Relaxed crystal structures

CsVP2S7 (C2), relaxed in r2SCAN:
{"group": "C2", "cell": {"a": 8.653, "b": 9.665, "c": 6.935, "beta": 97.57}, "sites": [["Cs", "2a", 0, 0, 0], ["V", "2b", 0, 0.606, 0.5], ["P", "4c", 0.1977, 0.25, 0.5786], ["S", "2b", 0, 0.1175, 0.5], ["S", "4c", 0.1322, 0.4223, 0.7094], ["S", "4c", 0.1613, 0.6325, 0.2325], ["S", "4c", 0.1893, 0.7675, 0.6595]]}

AgVP2S6 (P2/c), relaxed in r2SCAN:
{"group": "P2/a", "cell": {"a": 5.971, "b": 10.692, "c": 7.051, "beta": 106.17}, "sites": [["V", "2e", 0.25, 0.9166, 0], ["Ag", "2e", 0.25, 0.5633, 0], ["P", "4g", 0.7985, 0.7536, 0.1633], ["S", "4g", 0.488, 0.7699, 0.2312], ["S", "4g", 0.9872, 0.9209, 0.2174], ["S", "4g", 0.9813, 0.604, 0.2719]]}

VPH4Cl3 (P63mc), relaxed in r2SCAN:
{"group": "P6_3mc", "cell": {"a": 7.545, "c": 6.054}, "sites": [["V", "2a", 0, 0, 0], ["Cl", "6c", 0.1508, 0.8492, 0.2501], ["P", "2b", "1/3", "2/3", 0.7495], ["H", "2b", "1/3", "2/3", 0.9804], ["H", "6c", 0.2322, 0.7678, 0.6745]]}

VPSe3 (C2/m), relaxed in r2SCAN:
{"group": "C2/m", "cell": {"a": 6.259, "b": 10.842, "c": 7.275, "beta": 106.45}, "sites": [["V", "4g", 0, 0.3332, 0], ["P", "4i", 0.0521, 0, 0.1573], ["Se", "4i", 0.7365, 0, 0.2376], ["Se", "8j", 0.2493, 0.1709, 0.2377]]}

KVP (P4/nmm), relaxed in r2SCAN:
{"group": "P4/nmm", "origin": 2, "cell": {"a": 3.93, "c": 10.951}, "sites": [["V", "2a", 0.75, 0.25, 0], ["P", "2c", 0.25, 0.25, 0.1267], ["K", "2c", 0.25, 0.25, 0.7114]]}

KBaVP2 (C2/m), relaxed in r2SCAN:
{"group": "I2/m", "cell": {"a": 6.996, "b": 6.11, "c": 12.944, "beta": 86.9}, "sites": [["V", "4g", 0, 0.2542, 0], ["P", "4i", 0.1728, 0, 0.0955], ["P", "4i", 0.3038, 0, 0.602], ["Ba", "4i", 0.6479, 0, 0.1511], ["K", "4i", 0.8237, 0, 0.6459]]}
